Relaxed point defects in AgCl (Fm-3m)

Each is one defect in a periodic cell, named by the atoms that it adds and removes. Nearby atoms may have rearranged, and its site needn't be the most stable one. Unless it was free, the lattice is the bulk crystal's, which may come from another functional.

One Ag vacancy (Ag31Cl32), relaxed in r2SCAN+rVV10:
63
Lattice="0 10.9987 0 -10.9987 0 0 -10.9987 10.9987 10.9987" pbc="T T T"
Cl -8.174 0 0
Ag -5.499 0 0
Cl -2.824 0 0
Ag -8.29 2.709 0
Ag -2.709 2.709 0
Cl -5.499 2.778 0
Cl 0 2.824 0
Cl -8.221 5.499 0
Ag -5.499 5.499 0
Cl -2.778 5.499 0
Ag 0 5.499 0
Cl -5.499 8.221 0
Cl 0 8.174 0
Ag -8.29 8.29 0
Ag -2.709 8.29 0
Ag -10.999 2.709 2.709
Ag -5.499 2.741 2.741
Ag -8.258 5.499 2.741
Ag -2.741 5.499 2.741
Ag -10.999 8.29 2.709
Ag -5.499 8.258 2.741
Ag -8.29 10.999 2.709
Ag -2.709 10.999 2.709
Cl -8.237 2.761 2.761
Cl -2.761 2.761 2.761
Cl -10.999 5.499 2.778
Cl -5.499 5.499 2.764
Cl -8.237 8.237 2.761
Cl -2.761 8.237 2.761
Cl -10.999 10.999 2.824
Cl -5.499 10.999 2.778
Cl -13.763 5.499 5.499
Ag -10.999 5.499 5.499
Cl -8.235 5.499 5.499
Ag -5.499 5.499 5.499
Cl -10.999 8.221 5.499
Cl -5.499 8.235 5.499
Ag -13.74 8.258 5.499
Ag -8.258 8.258 5.499
Cl -13.777 10.999 5.499
Ag -10.999 10.999 5.499
Cl -8.221 10.999 5.499
Ag -5.499 10.999 5.499
Ag -13.74 13.74 5.499
Ag -8.258 13.74 5.499
Cl -10.999 13.777 5.499
Cl -5.499 13.763 5.499
Cl -13.76 8.237 8.237
Cl -8.237 8.237 8.237
Cl -16.498 10.999 8.221
Cl -10.999 10.999 8.174
Cl -13.76 13.76 8.237
Cl -8.237 13.76 8.237
Cl -16.498 16.498 8.235
Cl -10.999 16.498 8.221
Ag -16.498 8.258 8.258
Ag -10.999 8.29 8.29
Ag -13.708 10.999 8.29
Ag -8.29 10.999 8.29
Ag -16.498 13.74 8.258
Ag -10.999 13.708 8.29
Ag -13.74 16.498 8.258
Ag -8.258 16.498 8.258
